Relaxed structures from a DFT study of S at the coincidence interface of Rh(111) with TiN(001)

They can include metastable forms and reference structures, such as a clean host or a free molecule. Learned potentials proposed many of the starting structures, and made any amorphous part.

A periodic cell (N44Rh95STi44), relaxed in r2SCAN with the first 38 atoms held:
184
Lattice="-2.6874 9.3093 0 -10.7495 0 0 0.4083 1.3822 21.9983" pbc="T T T"
N -6.881 10.196 18.382
Ti -6.222 1.343 18.542
N -8.317 1.757 18.542
N -1.761 2.547 18.546
Ti -3.831 2.932 18.534
N -5.904 3.469 18.491
Ti -7.936 3.831 18.547
N -10.029 4.297 18.529
N -3.457 5.067 18.523
Ti -5.543 5.539 18.524
N -7.606 6.022 18.494
N -11.761 6.814 18.474
N -5.158 7.612 18.507
Ti -7.256 8.15 18.543
N -9.307 8.539 18.509
Ti -4.852 9.744 18.547
Ti -10.439 2.173 18.62
Ti -1.404 4.754 18.635
Ti -9.648 6.369 18.592
Ti -3.11 7.27 18.577
Ti -11.348 8.917 18.623
N -2.752 9.334 18.558
Rh -2.211 2.111 20.636
Rh -3.568 4.478 20.612
Rh -7.611 6.613 20.608
Rh -4.902 6.829 20.635
Rh -8.946 8.991 20.632
Rh -7.676 2.021 20.659
Rh -6.253 4.283 20.658
Rh -3.489 9.085 20.696
Rh -4.891 2.052 20.825
Rh -9.053 4.38 20.77
Rh -6.227 9.084 20.819
Rh -2.175 6.724 20.885
Rh -10.283 2.064 21.022
Rh -0.878 4.394 21.004
Rh -10.323 6.718 20.964
Rh -11.631 9.037 21.001
Rh -6.696 4.517 0.903
Rh -8.056 6.842 0.941
Rh -8.056 2.2 0.958
Rh -5.354 2.212 0.964
Rh -2.692 2.218 1.023
Rh -4.023 4.568 0.961
Rh -5.347 6.889 0.974
Rh -9.412 9.169 0.954
Rh -6.699 9.204 0.991
Rh -9.377 4.538 1.056
Rh -10.71 6.88 1.127
Rh -2.664 6.858 1.103
Rh -12.049 9.206 1.148
Rh -4.022 9.189 1.056
Rh -10.708 2.212 1.16
Rh -1.314 4.531 1.157
Rh -5.372 3.747 3.143
Rh -6.712 6.063 3.135
Rh -6.702 1.425 3.183
Rh -4.04 1.425 3.174
Rh -1.342 1.423 3.238
Rh -8.028 3.751 3.197
Rh -2.702 3.75 3.227
Rh -4.044 6.077 3.195
Rh -8.056 8.402 3.18
Rh -5.383 8.405 3.187
Rh -2.67 8.404 3.249
Rh -9.355 1.434 3.284
Rh -10.703 3.76 3.282
Rh -12.063 6.082 3.275
Rh -9.365 6.084 3.25
Rh -10.707 8.414 3.278
Rh -10.727 0.65 5.41
Rh -5.389 0.64 5.404
Rh -2.693 0.632 5.362
Rh -6.717 2.954 5.438
Rh -4.045 2.958 5.381
Rh -1.329 2.966 5.395
Rh -8.06 5.291 5.449
Rh -5.393 5.284 5.362
Rh -2.677 5.288 5.38
Rh -12.063 7.638 5.448
Rh -6.738 7.612 5.36
Rh -4.025 7.615 5.367
Rh -8.034 0.646 5.492
Rh -9.377 2.978 5.478
Rh -10.724 5.308 5.474
Rh -9.391 7.628 5.5
Rh -2.681 2.189 7.547
Rh -4.038 4.527 7.516
Rh -5.388 6.84 7.488
Rh -2.684 6.83 7.534
Rh -6.739 9.139 7.527
Rh -4.009 9.157 7.52
Rh -10.753 2.188 7.58
Rh -6.728 4.498 7.598
Rh -1.353 4.509 7.556
Rh -12.094 9.177 7.633
Rh -8.04 2.201 7.737
Rh -5.389 2.175 7.664
Rh -9.387 4.53 7.725
Rh -8.072 6.828 7.674
Rh -10.743 6.864 7.715
Rh -9.411 9.159 7.766
S -3.934 1.196 9.41
Rh -4.059 6.069 9.706
Rh -5.353 8.354 9.665
Rh -9.5 1.4 9.815
Rh -1.363 1.388 9.802
Rh -10.846 3.712 9.767
Rh -5.357 3.801 9.76
Rh -2.708 3.768 9.763
Rh -6.677 6.044 9.775
Rh -1.435 6.027 9.783
Rh -2.735 8.371 9.781
Rh -7.975 8.343 10.015
Rh -10.859 8.417 10.044
Rh -6.718 1.401 10.08
Rh -8.103 3.738 10.09
Rh -9.476 6.092 10.1
Ti -3.433 5.108 11.988
Ti -5.107 7.586 12.014
Ti -8.37 1.766 12.117
Ti -1.701 2.663 12.098
Ti -5.88 3.436 12.113
Ti -10.059 4.282 12.107
Ti -7.599 5.99 12.111
Ti -11.797 6.846 12.094
Ti -2.737 9.453 12.094
Ti -4.13 0.882 12.217
N -6.252 1.338 12.179
N -3.797 2.99 12.227
N -7.965 3.872 12.209
N -9.673 6.384 12.204
N -7.245 8.113 12.161
Ti -9.335 8.549 12.161
N -11.378 8.926 12.186
N -4.79 9.81 12.228
N -10.408 2.198 12.325
N -1.368 4.726 12.341
N -5.508 5.543 12.303
N -3.08 7.244 12.305
N -4.174 0.902 14.237
Ti -6.278 1.336 14.288
N -8.336 1.748 14.277
Ti -10.413 2.183 14.341
N -1.734 2.597 14.301
Ti -3.798 3.035 14.289
N -5.888 3.441 14.266
Ti -7.973 3.868 14.315
N -10.046 4.294 14.293
Ti -1.372 4.735 14.317
N -3.444 5.127 14.304
Ti -5.519 5.559 14.294
N -7.604 5.982 14.266
Ti -9.685 6.391 14.306
N -11.757 6.83 14.281
Ti -3.087 7.25 14.297
N -5.157 7.672 14.265
Ti -7.231 8.085 14.278
N -9.316 8.52 14.262
Ti -11.403 8.927 14.316
N -2.713 9.365 14.284
Ti -4.769 9.768 14.288
Ti -6.865 10.197 16.329
N -6.266 1.331 16.413
Ti -8.342 1.74 16.414
Ti -1.739 2.585 16.433
N -3.815 3.01 16.427
Ti -5.895 3.456 16.384
N -7.972 3.867 16.434
Ti -10.047 4.282 16.441
Ti -3.441 5.11 16.443
N -5.524 5.55 16.436
Ti -7.61 6.007 16.394
N -9.68 6.407 16.436
Ti -11.758 6.825 16.438
Ti -5.155 7.642 16.406
N -7.237 8.092 16.413
Ti -9.318 8.53 16.381
Ti -2.721 9.359 16.429
N -4.79 9.772 16.432
N -10.412 2.165 16.483
N -1.372 4.697 16.48
N -3.084 7.235 16.458
N -11.394 8.943 16.451

A periodic cell (N44Rh95STi44), relaxed in r2SCAN with the first 38 atoms held:
184
Lattice="-2.6874 9.3093 0 -10.7495 0 0 0.4083 1.3822 21.9983" pbc="T T T"
N -6.881 10.196 18.382
Ti -6.222 1.343 18.542
N -8.317 1.757 18.542
N -1.761 2.547 18.546
Ti -3.831 2.932 18.534
N -5.904 3.469 18.491
Ti -7.936 3.831 18.547
N -10.029 4.297 18.529
N -3.457 5.067 18.523
Ti -5.543 5.539 18.524
N -7.606 6.022 18.494
N -11.761 6.814 18.474
N -5.158 7.612 18.507
Ti -7.256 8.15 18.543
N -9.307 8.539 18.509
Ti -4.852 9.744 18.547
Ti -10.439 2.173 18.62
Ti -1.404 4.754 18.635
Ti -9.648 6.369 18.592
Ti -3.11 7.27 18.577
Ti -11.348 8.917 18.623
N -2.752 9.334 18.558
Rh -2.211 2.111 20.636
Rh -3.568 4.478 20.612
Rh -7.611 6.613 20.608
Rh -4.902 6.829 20.635
Rh -8.946 8.991 20.632
Rh -7.676 2.021 20.659
Rh -6.253 4.283 20.658
Rh -3.489 9.085 20.696
Rh -4.891 2.052 20.825
Rh -9.053 4.38 20.77
Rh -6.227 9.084 20.819
Rh -2.175 6.724 20.885
Rh -10.283 2.064 21.022
Rh -0.878 4.394 21.004
Rh -10.323 6.718 20.964
Rh -11.631 9.037 21.001
Rh -6.689 4.535 0.902
Rh -8.048 6.861 0.941
Rh -8.049 2.221 0.961
Rh -5.344 2.232 0.958
Rh -2.683 2.236 1.025
Rh -9.366 4.557 1.048
Rh -4.014 4.586 0.959
Rh -5.341 6.905 0.979
Rh -9.402 9.19 0.956
Rh -6.688 9.222 0.986
Rh -10.697 6.9 1.122
Rh -2.654 6.878 1.107
Rh -12.038 9.225 1.147
Rh -4.016 9.206 1.053
Rh -10.697 2.229 1.159
Rh -1.301 4.55 1.155
Rh -5.363 3.778 3.135
Rh -6.701 6.097 3.146
Rh -1.331 1.45 3.236
Rh -6.691 1.455 3.18
Rh -4.03 1.452 3.17
Rh -8.017 3.78 3.197
Rh -2.689 3.777 3.22
Rh -9.351 6.109 3.247
Rh -4.034 6.107 3.19
Rh -8.042 8.429 3.18
Rh -5.373 8.434 3.185
Rh -9.343 1.465 3.288
Rh -10.693 3.783 3.285
Rh -12.049 6.11 3.271
Rh -10.691 8.444 3.277
Rh -2.657 8.438 3.252
Rh -10.712 0.686 5.41
Rh -5.379 0.674 5.404
Rh -2.682 0.667 5.364
Rh -6.716 2.998 5.43
Rh -4.037 2.999 5.367
Rh -1.315 3.004 5.388
Rh -5.382 5.324 5.363
Rh -2.667 5.331 5.366
Rh -12.045 7.675 5.443
Rh -6.724 7.657 5.379
Rh -4.017 7.651 5.361
Rh -8.022 0.681 5.493
Rh -9.366 3.016 5.49
Rh -10.701 5.345 5.461
Rh -8.042 5.326 5.45
Rh -9.37 7.661 5.493
Rh -2.676 2.213 7.512
Rh -1.348 4.549 7.537
Rh -4.013 4.564 7.494
Rh -5.368 6.89 7.501
Rh -2.68 6.881 7.514
Rh -6.719 9.212 7.545
Rh -4.011 9.195 7.512
Rh -10.748 2.212 7.614
Rh -5.371 2.221 7.58
Rh -6.706 4.54 7.62
Rh -12.073 9.227 7.635
Rh -10.721 6.929 7.677
Rh -8.035 6.881 7.683
Rh -8.01 2.221 7.755
Rh -9.368 4.558 7.782
Rh -9.368 9.199 7.791
S -10.806 4.184 9.556
Rh -3.976 1.458 9.705
Rh -2.652 3.733 9.735
Rh -5.263 3.785 9.745
Rh -4.017 6.092 9.686
Rh -5.338 8.423 9.693
Rh -9.469 1.445 9.836
Rh -1.358 1.403 9.764
Rh -6.626 6.093 9.778
Rh -1.408 6.119 9.752
Rh -2.712 8.418 9.753
Rh -7.939 8.389 10.027
Rh -10.823 8.495 10.046
Rh -6.637 1.418 10.084
Rh -7.972 3.766 10.107
Rh -9.437 6.144 10.113
Ti -3.444 5.083 11.966
Ti -5.114 7.578 12.008
Ti -4.146 0.832 12.071
Ti -8.359 1.75 12.13
Ti -5.863 3.417 12.116
Ti -7.596 5.959 12.12
Ti -11.807 6.841 12.109
Ti -2.744 9.431 12.07
N -6.271 1.321 12.197
N -10.431 2.201 12.234
Ti -1.768 2.607 12.156
N -7.974 3.846 12.208
Ti -10.075 4.247 12.187
N -9.678 6.366 12.212
N -7.251 8.074 12.172
Ti -9.33 8.517 12.17
N -11.381 8.906 12.182
N -3.818 2.993 12.312
N -1.37 4.675 12.302
N -5.512 5.519 12.297
N -3.083 7.223 12.306
N -4.789 9.766 12.279
N -6.872 10.189 14.247
Ti -6.269 1.316 14.3
N -8.344 1.733 14.272
Ti -10.418 2.151 14.325
N -1.742 2.576 14.299
Ti -3.812 2.997 14.302
N -5.896 3.426 14.274
Ti -7.967 3.854 14.303
N -10.054 4.273 14.278
Ti -1.395 4.727 14.308
N -3.448 5.114 14.309
Ti -5.513 5.546 14.299
N -7.606 5.965 14.266
Ti -9.686 6.384 14.299
N -11.764 6.813 14.275
Ti -3.092 7.244 14.297
N -5.162 7.652 14.27
Ti -7.235 8.078 14.29
N -9.32 8.502 14.264
Ti -11.405 8.915 14.316
N -2.718 9.354 14.28
Ti -4.786 9.748 14.292
N -6.268 1.323 16.417
Ti -8.347 1.734 16.408
Ti -1.739 2.578 16.422
N -3.819 3.002 16.439
Ti -5.897 3.446 16.389
N -7.974 3.858 16.43
Ti -10.052 4.273 16.418
Ti -3.442 5.104 16.446
N -5.527 5.543 16.437
Ti -7.613 6 16.395
N -9.683 6.398 16.433
Ti -11.76 6.814 16.433
Ti -5.157 7.635 16.409
N -7.24 8.086 16.417
Ti -9.321 8.525 16.381
Ti -2.719 9.352 16.43
N -4.794 9.762 16.439
Ti -6.868 10.184 16.362
N -10.416 2.157 16.471
N -1.373 4.688 16.473
N -3.086 7.228 16.46
N -11.397 8.936 16.45

A periodic cell (N44Rh95STi44), relaxed in r2SCAN with the first 38 atoms held:
184
Lattice="-2.6874 9.3093 0 -10.7495 0 0 0.4083 1.3822 21.9983" pbc="T T T"
N -6.881 10.196 18.382
Ti -6.222 1.343 18.542
N -8.317 1.757 18.542
N -1.761 2.547 18.546
Ti -3.831 2.932 18.534
N -5.904 3.469 18.491
Ti -7.936 3.831 18.547
N -10.029 4.297 18.529
N -3.457 5.067 18.523
Ti -5.543 5.539 18.524
N -7.606 6.022 18.494
N -11.761 6.814 18.474
N -5.158 7.612 18.507
Ti -7.256 8.15 18.543
N -9.307 8.539 18.509
Ti -4.852 9.744 18.547
Ti -10.439 2.173 18.62
Ti -1.404 4.754 18.635
Ti -9.648 6.369 18.592
Ti -3.11 7.27 18.577
Ti -11.348 8.917 18.623
N -2.752 9.334 18.558
Rh -2.211 2.111 20.636
Rh -3.568 4.478 20.612
Rh -7.611 6.613 20.608
Rh -4.902 6.829 20.635
Rh -8.946 8.991 20.632
Rh -7.676 2.021 20.659
Rh -6.253 4.283 20.658
Rh -3.489 9.085 20.696
Rh -4.891 2.052 20.825
Rh -9.053 4.38 20.77
Rh -6.227 9.084 20.819
Rh -2.175 6.724 20.885
Rh -10.283 2.064 21.022
Rh -0.878 4.394 21.004
Rh -10.323 6.718 20.964
Rh -11.631 9.037 21.001
Rh -6.688 4.538 0.9
Rh -8.047 6.862 0.942
Rh -8.046 2.223 0.958
Rh -5.343 2.235 0.959
Rh -2.684 2.238 1.024
Rh -9.365 4.561 1.048
Rh -4.014 4.588 0.959
Rh -5.337 6.907 0.973
Rh -9.402 9.192 0.956
Rh -6.691 9.221 0.993
Rh -10.698 6.9 1.123
Rh -2.655 6.877 1.104
Rh -12.036 9.225 1.145
Rh -4.015 9.209 1.058
Rh -10.696 2.234 1.16
Rh -1.3 4.552 1.154
Rh -5.36 3.782 3.134
Rh -6.7 6.102 3.148
Rh -6.687 1.457 3.181
Rh -4.029 1.456 3.171
Rh -1.33 1.453 3.234
Rh -8.014 3.785 3.194
Rh -2.686 3.783 3.219
Rh -4.032 6.11 3.194
Rh -8.046 8.431 3.184
Rh -5.378 8.438 3.18
Rh -2.656 8.436 3.248
Rh -9.34 1.464 3.28
Rh -10.69 3.793 3.285
Rh -12.047 6.113 3.272
Rh -9.351 6.114 3.251
Rh -10.692 8.443 3.28
Rh -10.71 0.688 5.403
Rh -5.374 0.678 5.411
Rh -2.682 0.676 5.368
Rh -6.706 3.005 5.425
Rh -4.034 3.005 5.365
Rh -1.315 3.017 5.388
Rh -5.379 5.336 5.364
Rh -2.662 5.332 5.365
Rh -12.048 7.675 5.442
Rh -6.727 7.663 5.385
Rh -4.025 7.661 5.353
Rh -8.013 0.683 5.485
Rh -9.356 3.02 5.464
Rh -8.043 5.337 5.455
Rh -10.705 5.355 5.478
Rh -9.378 7.665 5.508
Rh -2.664 2.232 7.503
Rh -4.025 4.56 7.501
Rh -5.371 6.904 7.506
Rh -2.7 6.894 7.504
Rh -4.009 9.209 7.511
Rh -10.727 2.238 7.551
Rh -5.36 2.226 7.582
Rh -6.703 4.552 7.615
Rh -1.319 4.552 7.576
Rh -12.063 9.245 7.614
Rh -6.716 9.22 7.554
Rh -8.002 2.242 7.733
Rh -9.353 4.572 7.727
Rh -8.044 6.885 7.694
Rh -10.73 6.912 7.806
Rh -9.363 9.207 7.793
S -1.569 6.182 9.473
Rh -1.301 1.447 9.727
Rh -3.94 1.477 9.716
Rh -5.289 3.784 9.736
Rh -2.663 3.762 9.741
Rh -4.02 6.076 9.713
Rh -5.32 8.428 9.69
Rh -9.448 1.47 9.796
Rh -10.759 3.73 9.781
Rh -6.623 6.09 9.792
Rh -2.668 8.425 9.773
Rh -7.927 8.407 10.023
Rh -6.616 1.455 10.089
Rh -8.028 3.78 10.094
Rh -9.423 6.126 10.123
Rh -10.771 8.54 10.059
Ti -1.736 2.615 12.001
Ti -5.118 7.57 12.011
Ti -4.13 0.844 12.079
Ti -8.367 1.743 12.114
Ti -5.885 3.408 12.11
Ti -10.071 4.256 12.125
Ti -3.475 5.058 12.133
Ti -7.592 5.953 12.127
Ti -2.749 9.439 12.076
N -6.271 1.319 12.196
N -7.975 3.84 12.214
N -9.687 6.362 12.2
Ti -11.795 6.808 12.154
N -7.248 8.076 12.17
Ti -9.321 8.51 12.174
N -11.376 8.904 12.172
N -10.427 2.171 12.322
N -3.812 2.982 12.313
N -1.388 4.725 12.28
N -5.526 5.513 12.303
N -3.075 7.203 12.263
N -4.786 9.771 12.289
N -6.87 10.186 14.248
Ti -6.271 1.318 14.299
N -8.342 1.728 14.277
Ti -10.424 2.156 14.333
N -1.74 2.579 14.306
Ti -3.802 2.978 14.301
N -5.898 3.419 14.275
Ti -7.982 3.844 14.319
N -10.056 4.272 14.289
Ti -1.376 4.69 14.308
N -3.451 5.108 14.299
Ti -5.53 5.536 14.309
N -7.61 5.964 14.269
Ti -9.684 6.377 14.295
N -11.763 6.811 14.256
Ti -3.094 7.248 14.287
N -5.16 7.651 14.265
Ti -7.229 8.082 14.29
N -9.319 8.501 14.264
Ti -11.403 8.922 14.3
N -2.716 9.346 14.281
Ti -4.779 9.764 14.29
N -6.268 1.321 16.417
Ti -8.348 1.734 16.415
Ti -1.738 2.575 16.443
N -3.817 2.998 16.439
Ti -5.899 3.443 16.389
N -7.976 3.856 16.436
Ti -10.052 4.273 16.436
Ti -3.44 5.104 16.426
N -5.529 5.542 16.439
Ti -7.614 5.997 16.394
N -9.684 6.397 16.431
Ti -11.761 6.811 16.416
Ti -5.156 7.634 16.403
N -7.239 8.085 16.416
Ti -9.322 8.523 16.38
N -11.396 8.934 16.446
Ti -2.72 9.348 16.433
N -4.793 9.762 16.44
Ti -6.866 10.183 16.364
N -10.417 2.155 16.482
N -1.374 4.689 16.472
N -3.085 7.227 16.451

A periodic cell (N44Rh95STi44), relaxed in r2SCAN with the first 38 atoms held:
184
Lattice="-2.6874 9.3093 0 -10.7495 0 0 0.4083 1.3822 21.9983" pbc="T T T"
N -6.881 10.196 18.382
Ti -6.222 1.343 18.542
N -8.317 1.757 18.542
N -1.761 2.547 18.546
Ti -3.831 2.932 18.534
N -5.904 3.469 18.491
Ti -7.936 3.831 18.547
N -10.029 4.297 18.529
N -3.457 5.067 18.523
Ti -5.543 5.539 18.524
N -7.606 6.022 18.494
N -11.761 6.814 18.474
N -5.158 7.612 18.507
Ti -7.256 8.15 18.543
N -9.307 8.539 18.509
Ti -4.852 9.744 18.547
Ti -10.439 2.173 18.62
Ti -1.404 4.754 18.635
Ti -9.648 6.369 18.592
Ti -3.11 7.27 18.577
Ti -11.348 8.917 18.623
N -2.752 9.334 18.558
Rh -2.211 2.111 20.636
Rh -3.568 4.478 20.612
Rh -7.611 6.613 20.608
Rh -4.902 6.829 20.635
Rh -8.946 8.991 20.632
Rh -7.676 2.021 20.659
Rh -6.253 4.283 20.658
Rh -3.489 9.085 20.696
Rh -4.891 2.052 20.825
Rh -9.053 4.38 20.77
Rh -6.227 9.084 20.819
Rh -2.175 6.724 20.885
Rh -10.283 2.064 21.022
Rh -0.878 4.394 21.004
Rh -10.323 6.718 20.964
Rh -11.631 9.037 21.001
Rh -6.702 4.528 0.901
Rh -8.06 6.85 0.936
Rh -8.061 2.213 0.956
Rh -5.354 2.226 0.958
Rh -2.695 2.228 1.022
Rh -9.379 4.548 1.048
Rh -4.027 4.579 0.959
Rh -5.351 6.898 0.975
Rh -9.414 9.181 0.953
Rh -6.699 9.213 0.988
Rh -10.711 6.889 1.125
Rh -2.669 6.866 1.102
Rh -4.027 9.197 1.059
Rh -10.711 2.22 1.161
Rh -1.314 4.542 1.152
Rh -12.05 9.211 1.155
Rh -5.382 3.766 3.135
Rh -6.722 6.086 3.144
Rh -6.709 1.434 3.162
Rh -4.048 1.437 3.17
Rh -1.351 1.437 3.237
Rh -8.037 3.768 3.193
Rh -2.709 3.767 3.217
Rh -4.053 6.096 3.195
Rh -8.062 8.413 3.174
Rh -5.394 8.42 3.19
Rh -2.675 8.421 3.244
Rh -9.362 1.447 3.287
Rh -10.713 3.772 3.281
Rh -12.067 6.096 3.271
Rh -9.371 6.094 3.251
Rh -10.708 8.424 3.287
Rh -5.404 5.313 5.35
Rh -5.402 0.647 5.395
Rh -2.705 0.648 5.368
Rh -10.739 0.663 5.413
Rh -6.732 2.97 5.397
Rh -4.063 2.982 5.364
Rh -1.341 2.989 5.385
Rh -2.69 5.313 5.373
Rh -6.748 7.638 5.378
Rh -4.032 7.632 5.367
Rh -8.045 0.658 5.492
Rh -9.383 2.996 5.468
Rh -10.728 5.332 5.47
Rh -8.064 5.311 5.451
Rh -9.398 7.639 5.502
Rh -12.076 7.653 5.453
Rh -2.706 2.207 7.504
Rh -4.045 4.538 7.498
Rh -1.367 4.535 7.549
Rh -5.404 6.898 7.519
Rh -2.706 6.85 7.533
Rh -4.042 9.185 7.516
Rh -10.765 2.216 7.567
Rh -5.408 2.189 7.56
Rh -6.755 4.494 7.596
Rh -12.103 9.196 7.631
Rh -6.76 9.2 7.553
Rh -8.047 2.203 7.722
Rh -9.418 4.546 7.718
Rh -10.755 6.882 7.733
Rh -8.09 6.854 7.771
Rh -9.404 9.171 7.789
S -6.515 5.886 9.428
Rh -4.026 1.451 9.704
Rh -5.336 3.733 9.733
Rh -2.718 3.75 9.726
Rh -4.097 6.1 9.717
Rh -5.379 8.487 9.726
Rh -9.5 1.434 9.799
Rh -1.365 1.436 9.753
Rh -10.862 3.733 9.759
Rh -1.496 6.054 9.774
Rh -2.767 8.403 9.762
Rh -7.967 8.331 10.029
Rh -6.698 1.406 10.066
Rh -8.117 3.764 10.111
Rh -9.58 6.108 10.135
Rh -10.875 8.459 10.053
Ti -1.725 2.636 12.021
Ti -3.42 5.094 11.984
Ti -4.12 0.837 12.059
Ti -8.365 1.761 12.115
Ti -5.858 3.413 12.123
Ti -10.068 4.265 12.108
Ti -11.798 6.843 12.102
Ti -5.071 7.619 12.095
N -7.223 8.056 12.135
Ti -2.724 9.455 12.066
N -6.259 1.331 12.185
N -7.958 3.865 12.208
Ti -7.566 5.979 12.153
N -9.666 6.372 12.209
Ti -9.325 8.541 12.154
N -11.372 8.921 12.182
N -10.414 2.191 12.327
N -3.795 3.007 12.311
N -1.37 4.707 12.342
N -5.522 5.55 12.278
N -3.059 7.24 12.313
N -4.767 9.788 12.295
N -7.598 5.972 14.247
N -6.861 10.196 14.242
Ti -6.262 1.329 14.294
N -8.333 1.742 14.274
Ti -10.414 2.171 14.34
N -1.731 2.587 14.316
Ti -3.79 2.995 14.288
N -5.883 3.429 14.269
Ti -7.973 3.859 14.304
N -10.045 4.285 14.293
Ti -1.376 4.718 14.316
N -3.44 5.121 14.31
Ti -5.495 5.534 14.293
Ti -9.687 6.384 14.282
N -11.751 6.822 14.283
Ti -3.075 7.251 14.307
N -5.149 7.662 14.269
Ti -7.227 8.088 14.276
N -9.31 8.511 14.255
Ti -11.395 8.929 14.318
N -2.706 9.361 14.291
Ti -4.768 9.779 14.294
N -6.262 1.325 16.414
Ti -8.34 1.736 16.413
Ti -1.736 2.582 16.448
N -3.813 3.004 16.438
Ti -5.894 3.451 16.383
N -7.97 3.862 16.429
Ti -10.045 4.276 16.443
Ti -3.439 5.106 16.447
N -5.524 5.547 16.434
Ti -7.606 6.006 16.377
N -9.678 6.403 16.428
Ti -11.756 6.82 16.437
Ti -5.155 7.637 16.395
N -7.236 8.091 16.411
Ti -9.315 8.528 16.377
Ti -2.713 9.358 16.438
N -4.789 9.769 16.441
Ti -6.865 10.185 16.36
N -10.412 2.162 16.484
N -1.369 4.692 16.481
N -3.079 7.231 16.462
N -11.39 8.94 16.452

A periodic cell (N44Rh95STi44), relaxed in r2SCAN with the first 38 atoms held:
184
Lattice="-2.6874 9.3093 0 -10.7495 0 0 0.4083 1.3822 21.9983" pbc="T T T"
N -6.881 10.196 18.382
Ti -6.222 1.343 18.542
N -8.317 1.757 18.542
N -1.761 2.547 18.546
Ti -3.831 2.932 18.534
N -5.904 3.469 18.491
Ti -7.936 3.831 18.547
N -10.029 4.297 18.529
N -3.457 5.067 18.523
Ti -5.543 5.539 18.524
N -7.606 6.022 18.494
N -11.761 6.814 18.474
N -5.158 7.612 18.507
Ti -7.256 8.15 18.543
N -9.307 8.539 18.509
Ti -4.852 9.744 18.547
Ti -10.439 2.173 18.62
Ti -1.404 4.754 18.635
Ti -9.648 6.369 18.592
Ti -3.11 7.27 18.577
Ti -11.348 8.917 18.623
N -2.752 9.334 18.558
Rh -2.211 2.111 20.636
Rh -3.568 4.478 20.612
Rh -7.611 6.613 20.608
Rh -4.902 6.829 20.635
Rh -8.946 8.991 20.632
Rh -7.676 2.021 20.659
Rh -6.253 4.283 20.658
Rh -3.489 9.085 20.696
Rh -4.891 2.052 20.825
Rh -9.053 4.38 20.77
Rh -6.227 9.084 20.819
Rh -2.175 6.724 20.885
Rh -10.283 2.064 21.022
Rh -0.878 4.394 21.004
Rh -10.323 6.718 20.964
Rh -11.631 9.037 21.001
Rh -6.68 4.533 0.897
Rh -8.037 6.858 0.941
Rh -8.04 2.216 0.959
Rh -5.337 2.228 0.959
Rh -2.676 2.229 1.023
Rh -9.355 4.554 1.043
Rh -4.009 4.58 0.965
Rh -5.332 6.902 0.972
Rh -9.394 9.187 0.959
Rh -6.681 9.218 0.985
Rh -10.687 6.898 1.117
Rh -2.649 6.87 1.101
Rh -12.028 9.22 1.142
Rh -4.008 9.2 1.055
Rh -10.689 2.223 1.155
Rh -1.291 4.544 1.152
Rh -5.356 3.771 3.137
Rh -6.69 6.092 3.147
Rh -6.68 1.447 3.185
Rh -4.02 1.444 3.17
Rh -1.32 1.442 3.232
Rh -8.005 3.775 3.194
Rh -2.683 3.772 3.205
Rh -9.339 6.106 3.242
Rh -4.024 6.102 3.19
Rh -8.032 8.423 3.181
Rh -5.364 8.427 3.184
Rh -2.646 8.425 3.243
Rh -9.331 1.455 3.28
Rh -10.676 3.778 3.276
Rh -12.036 6.096 3.256
Rh -10.68 8.436 3.275
Rh -10.7 0.673 5.392
Rh -5.368 0.668 5.413
Rh -2.669 0.662 5.364
Rh -6.691 2.988 5.426
Rh -4.023 2.991 5.365
Rh -1.308 3 5.367
Rh -5.367 5.321 5.363
Rh -2.653 5.318 5.36
Rh -3.999 7.641 5.361
Rh -12.033 7.651 5.418
Rh -6.712 7.652 5.38
Rh -8.007 0.673 5.493
Rh -9.337 3.005 5.467
Rh -10.684 5.336 5.454
Rh -8.022 5.319 5.451
Rh -9.358 7.656 5.498
Rh -2.645 2.221 7.496
Rh -1.308 4.546 7.52
Rh -4.001 4.554 7.491
Rh -5.35 6.885 7.503
Rh -2.647 6.852 7.514
Rh -4.01 9.178 7.513
Rh -10.727 2.243 7.551
Rh -5.354 2.209 7.6
Rh -6.688 4.527 7.616
Rh -12.063 9.17 7.612
Rh -6.7 9.213 7.554
Rh -9.341 4.579 7.719
Rh -10.698 6.893 7.688
Rh -8.024 6.869 7.699
Rh -8.005 2.22 7.846
Rh -9.337 9.187 7.795
S -9.552 1.312 9.431
Rh -1.254 1.423 9.747
Rh -3.889 1.466 9.712
Rh -5.258 3.785 9.728
Rh -2.622 3.766 9.702
Rh -4.002 6.086 9.696
Rh -5.324 8.416 9.688
Rh -10.775 3.809 9.768
Rh -12.122 6.066 9.752
Rh -6.612 6.08 9.79
Rh -2.715 8.355 9.779
Rh -7.913 8.388 10.035
Rh -10.809 8.562 10.049
Rh -6.525 1.455 10.107
Rh -8.023 3.79 10.121
Rh -9.428 6.16 10.099
Ti -1.749 2.627 11.991
Ti -3.442 5.078 11.972
Ti -5.126 7.569 12.002
Ti -4.128 0.836 12.102
Ti -8.394 1.733 12.149
Ti -5.881 3.423 12.11
Ti -10.082 4.271 12.116
Ti -7.606 5.971 12.127
Ti -11.812 6.861 12.064
N -6.277 1.325 12.198
N -7.982 3.852 12.213
N -9.69 6.375 12.202
N -7.256 8.082 12.173
Ti -9.333 8.521 12.169
N -11.407 8.95 12.161
Ti -2.782 9.42 12.197
N -10.419 2.157 12.291
N -3.813 2.999 12.31
N -1.392 4.704 12.335
N -5.52 5.517 12.297
N -3.093 7.226 12.304
N -4.802 9.771 12.296
Ti -6.265 1.329 14.281
N -8.347 1.74 14.26
Ti -10.443 2.188 14.332
N -1.743 2.584 14.31
Ti -3.799 3.006 14.291
N -5.899 3.428 14.271
Ti -7.982 3.858 14.303
N -10.062 4.282 14.289
Ti -1.387 4.723 14.303
N -3.454 5.116 14.314
Ti -5.524 5.542 14.299
N -7.614 5.968 14.266
Ti -9.699 6.379 14.303
N -11.767 6.822 14.274
Ti -3.099 7.227 14.301
N -5.167 7.653 14.275
Ti -7.241 8.077 14.295
N -9.327 8.508 14.261
Ti -11.404 8.919 14.317
N -2.726 9.354 14.295
Ti -4.796 9.763 14.307
N -6.877 10.196 14.251
N -6.27 1.326 16.411
Ti -8.35 1.736 16.401
Ti -1.741 2.583 16.446
N -3.819 3.004 16.438
Ti -5.902 3.449 16.389
N -7.977 3.86 16.43
Ti -10.053 4.276 16.438
Ti -3.444 5.105 16.449
N -5.529 5.543 16.437
Ti -7.616 6.002 16.393
N -9.686 6.401 16.434
Ti -11.761 6.819 16.437
Ti -5.162 7.633 16.409
N -7.243 8.088 16.418
Ti -9.325 8.526 16.377
Ti -2.723 9.355 16.414
N -4.799 9.767 16.445
Ti -6.868 10.187 16.361
N -10.417 2.16 16.479
N -1.377 4.692 16.48
N -3.087 7.228 16.46
N -11.398 8.938 16.452
